Y7CoIrTe2 (Cm)

This crystal was built from Y7Co2Te2 (Imm2; itself a constructed crystal) by replacing 50% of the Co by Ir in an ordered pattern.

How was it computed?
Structure relaxed by r2SCAN in the program VASP. Relaxed separately: PBEsol (VASP) and the machine-learned potential MACE-MPA-0.

Computing times, on virtual CPUs of a shared Intel Xeon server
Method | k-points | One run
r2SCAN (VASP) | 8×8×8 | not given
r2SCAN (GPAW) | 8×8×8 | 71 min on 8 CPUs
PBEsol (VASP) | 8×8×8 | not given
MACE-MPA-0 | n/a | under 1 s on 1 CPU
PBEsol+DMFT (w2dynamics) | 10×10×10 | not given
One run is the wall time to compute the 11-atom cell from scratch, at fixed geometry with those k-points, plus any analysis of its bands, orbitals and charges, which differs between methods. DMFT's k-points and times are for primitive cells, which can have fewer atoms, and one run covers its bands and all the iterations of its loop.

The properties listed below are for a state with no moment on Co. The density of states is a broadened average over interpolated bands, and can be 20% or more from the value at the Fermi level itself.

Where are the atoms?
data_Y7CoIrTe2
_symmetry_space_group_name_H-M 'Cm'
_symmetry_Int_Tables_number 8
_cell_length_a 18.358
_cell_length_b 3.917
_cell_length_c 9.56
_cell_angle_alpha 90
_cell_angle_beta 121.23
_cell_angle_gamma 90
loop_
_atom_site_label
_atom_site_fract_x
_atom_site_fract_y
_atom_site_fract_z
Ir1 0.2385 0 0.16
Co1 0.7614 0 0.6889
Y1 0.9994 0 0.9996
Y2 0.1331 0 0.5487
Y3 0.8701 0 0.2838
Y4 0.3134 0 0.9357
Y5 0.6865 0 0.3095
Y6 0.3532 0 0.6256
Y7 0.6441 0 0.9104
Te1 0.9986 0 0.6602
Te2 0.5016 0 0.2618

What does the calculation predict?
Property | r2SCAN | PBEsol | MACE-MPA-0
Formation energy (eV/atom) | −0.845 | −0.775 | −0.776
Volume per atom (Å³) | 26.72 | 25.50 | 26.70
Bulk modulus (GPa) | n/a | n/a | 65
Density of states within 0.4 eV of E_F (states/eV per atom) | 0.80 | 0.86 | n/a

It has no band gap in r2SCAN. Dynamical mean-field theory (PBEsol+DMFT in w2dynamics; U = 7.3 eV and J = 0.88 eV on Co d; a static U of 2 eV on Te p) describes the paramagnet at 600 K. Such results depend on U and J, and some true Mott insulators stay metals. The paramagnet is a Fermi liquid. It has a mass enhancement of 1.1 and no large unscreened d moment.

What is known of its stability?
At 0 K, MACE-MPA-0 finds no imaginary vibration in a supercell of 44 atoms.